Relaxed surfaces of CuSiP2 (I-42d)

Miller indices refer to the conventional cell with roughly a = 5.2 Å, c = 10.4 Å. A slab's termination, or an adsorbate's site, needn't be the most stable one. Unless it was free, the lattice is the bulk crystal's, which may come from another functional.

A (112) slab (8 Cu, 16 P and 8 Si atoms), relaxed in r2SCAN with the first 16 atoms held:
32
Lattice="6.3342 0 0 0 7.4377 0 0 0 23.9283" pbc="T T F"
P 2.126 0.005 10.089
P 5.293 1.854 10.089
P 2.133 3.713 10.08
P 5.3 5.584 10.08
Cu 0 0 10.837
Cu 3.167 1.859 10.837
Si 0 3.719 10.837
Si 3.167 5.578 10.837
P 3.116 1.865 13.091
P 6.277 3.724 13.1
P 3.11 5.573 13.1
P 6.283 7.432 13.091
Si 4.151 0 13.848
Si 0.984 1.859 13.848
Cu 4.151 3.719 13.848
Cu 0.984 5.578 13.848
P 4.453 0.03 6.948
P 1.286 1.83 6.948
P 4.508 3.719 7.475
P 1.34 5.578 7.475
Si 2.391 0.096 7.834
Si 5.558 1.763 7.834
Cu 2.322 3.658 7.83
Cu 5.489 5.639 7.83
Si 2.391 3.832 15.707
Si 5.558 5.465 15.707
P 1.3 1.937 16.055
P 4.467 7.36 16.055
Cu 5.464 1.863 16.248
Cu 2.297 7.434 16.248
P 4.442 3.75 16.47
P 1.275 5.547 16.47

A (101) slab (12 Cu, 24 P and 12 Si atoms), relaxed in r2SCAN:
48
Lattice="5.2593 0 0 0 11.5251 0 0 0 28.1792" pbc="T T F"
P 4.596 10.447 7.296
Cu 2.45 1.835 7.984
P 3.939 6.317 8.11
Cu 4.928 8.353 8.117
P 1.018 0.185 8.249
Si 2.86 10.374 8.862
Si 5.012 4.709 9.163
P 3.97 2.744 9.27
P 1.473 8.631 9.397
Si 2.682 6.817 9.895
Si 5.227 1.023 10.091
P 1.397 5.064 10.561
P 3.897 10.881 10.785
Cu 2.709 3.325 11.112
Cu 0.072 9.12 11.115
P 3.94 7.418 11.699
P 1.331 1.636 11.763
Cu 5.234 5.631 12.235
Cu 2.569 11.43 12.469
P 3.931 3.905 12.921
P 1.262 9.678 12.945
Si 2.606 7.928 13.45
Si 5.258 2.181 13.514
P 1.294 6.157 14.011
P 3.924 0.449 14.168
Si 2.629 4.425 14.665
Si 5.236 10.203 14.73
P 3.892 8.454 15.234
P 1.301 2.702 15.258
Cu 5.199 6.701 15.71
Cu 2.604 0.976 15.945
P 3.96 4.971 16.416
P 1.311 10.714 16.48
Cu 0.08 3.282 17.067
Cu 2.701 9.011 17.064
P 1.268 7.251 17.394
P 4.026 1.542 17.618
Si 2.598 5.583 18.088
Si 0.053 11.315 18.284
P 4.103 9.501 18.782
P 1.341 3.862 18.91
Si 2.382 1.897 19.017
Si 0.23 7.758 19.317
P 3.647 6.422 19.93
P 1.31 0.29 20.069
Cu 2.299 9.778 20.062
Cu 5.079 4.771 20.196
P 1.967 7.685 20.883

A (213) slab (12 Cu, 24 P and 12 Si atoms), relaxed in r2SCAN with the first 18 atoms held:
48
Lattice="6.3342 0 0 2.1834 11.5556 0 0 0 25.5294" pbc="T T F"
Cu 0 0 10.709
P 2.133 3.782 10.945
Cu 3.167 1.795 11.193
P 5.3 5.588 11.433
Si 6.334 3.59 11.678
P 2.126 7.381 11.925
Si 3.167 5.386 12.162
P 5.293 9.166 12.407
Cu 6.334 7.181 12.646
P 2.133 10.963 12.883
Cu 3.167 8.976 13.131
P 3.116 1.213 13.37
Si 6.334 10.771 13.615
P 6.277 3.006 13.863
Si 0.984 1.011 14.1
P 3.11 4.791 14.345
Cu 4.151 2.806 14.584
P 6.283 6.589 14.821
P 4.409 1.294 6.911
P 1.229 2.821 7.327
Si 2.586 1.35 8.17
Cu 7.61 11.442 8.248
Si 5.584 2.563 8.341
P 4.531 4.544 8.538
Cu 2.359 4.215 8.744
P 1.314 6.151 8.806
P 4.379 8.23 8.822
Cu 5.509 6.325 9.315
P 7.519 9.791 9.63
Si 2.375 7.889 9.751
P 2.146 0.156 9.972
Si 5.354 9.681 10.208
P 5.326 1.989 10.526
Cu 0.976 4.543 15.261
P 2.981 8.383 15.38
Si 4.162 6.473 15.502
P 6.381 10.238 15.813
Si 7.174 8.13 16.146
Cu 4.175 10.105 16.073
P 1.271 0.635 16.286
Si 2.426 2.563 16.379
Cu 5.43 0.383 16.495
Si 5.671 4.188 17.012
P 4.53 2.3 17.052
P 1.46 4.093 17.646
P 4.662 6.083 17.731
Cu 2.208 6.151 17.958
P 6.577 7.387 18.192

A (110) slab (6 Cu, 12 P and 6 Si atoms), relaxed in r2SCAN:
24
Lattice="6.3342 0 0 -1.9674 6.0209 0 0 0 23.448" pbc="T T F"
P -0.205 2.16 7.008
P 2.391 4.962 7.011
Cu 1.859 2.885 7.438
Si 6 0.094 7.765
Cu 3.455 0.049 8.774
Si -0.916 3.061 8.933
P 3.278 2.325 9.017
P -0.66 5.295 8.985
Cu 0.065 0.027 10.723
P 0.054 2.288 10.828
Si 2.158 3.097 10.826
P 2.276 5.363 10.813
Si 3.141 0.087 12.622
P 3.26 2.353 12.635
P -0.93 5.298 12.62
Cu -0.919 3.038 12.725
P 2.295 5.336 14.43
Si 0.068 0.051 14.515
P 0.323 2.284 14.463
Cu 2.471 3.059 14.674
Si 5.016 3.105 15.682
Cu 0.875 5.896 16.01
P 3.375 1.951 16.437
P -1.188 5.171 16.44

A (100) slab (8 Cu, 16 P and 8 Si atoms), relaxed in r2SCAN with the first 12 atoms held:
32
Lattice="5.2593 0 0 0 10.2551 0 0 0 24.6738" pbc="T T F"
Cu 0 0 11.022
Cu 2.63 2.564 11.022
Si 0 5.128 11.022
Si 2.63 7.691 11.022
P 1.315 1.282 12.329
P 3.937 3.846 12.337
P 1.315 6.409 12.345
P 3.952 8.973 12.337
Si 2.63 0 13.652
Si 0 2.564 13.652
Cu 2.63 5.128 13.652
Cu 0 7.691 13.652
P 3.184 3.338 6.961
P 1.639 1.699 7.085
Si 5.034 2.683 8.207
Cu 2.84 4.822 8.583
Si 2.263 0.652 8.958
Cu 4.604 8.476 9.484
P 1.497 8.912 9.451
P 4.147 1.346 9.743
P 1.176 3.816 9.651
P 3.902 6.381 9.695
P 3.742 6.474 14.931
P 3.987 1.253 14.979
P 1.454 8.944 15.023
Cu 3.285 3.349 15.19
P 1.133 3.785 15.223
Si 0.367 5.78 15.715
Cu 5.048 9.95 16.091
Si 2.855 7.811 16.467
P 0.99 6.827 17.589
P 4.705 8.465 17.713

A (211) slab (10 Cu, 20 P and 10 Si atoms), relaxed in r2SCAN with the first 16 atoms held:
40
Lattice="6.3342 0 0 -0.216 9.767 0 0 0 25.3126" pbc="T T F"
Si 0.984 2.076 10.509
P 5.185 2.774 10.802
Si 6.118 8.351 11.082
P 3.986 9.053 11.365
Cu 5.135 4.859 11.655
P 3.008 5.553 11.935
Cu 4.151 1.368 12.228
P 2.025 2.058 12.518
Si 2.951 7.643 12.801
P 0.819 8.341 13.094
Si 1.967 4.151 13.374
P 6.169 4.853 13.658
Cu 0.984 0.66 13.947
P 5.192 1.354 14.227
Cu 6.118 6.935 14.521
P 3.992 7.625 14.81
P 4.951 4.373 7.294
P 3.617 0.993 7.562
Cu 0.614 4.761 8.184
Cu 5.449 0.265 8.506
P 2.971 7.248 8.522
Si 4.211 2.789 8.732
Si 4.65 5.941 8.8
P 2.099 3.469 9.174
Cu 2.992 9.339 9.308
P 1 0.009 9.589
Cu 2.149 5.661 9.871
P -0.052 6.246 10.278
Si 5.143 3.431 15.138
P 3.031 4.169 15.375
Si 3.926 9.699 15.665
P 2.069 0.775 16.028
Cu 3.314 6.161 16.365
P 1.155 6.83 16.4
Cu 1.592 2.889 16.529
Si 0.597 8.896 16.698
P 5.922 3.588 17.24
Si 5.69 5.801 17.191
P 4.971 9.22 17.689
P 4.296 7.14 18.24
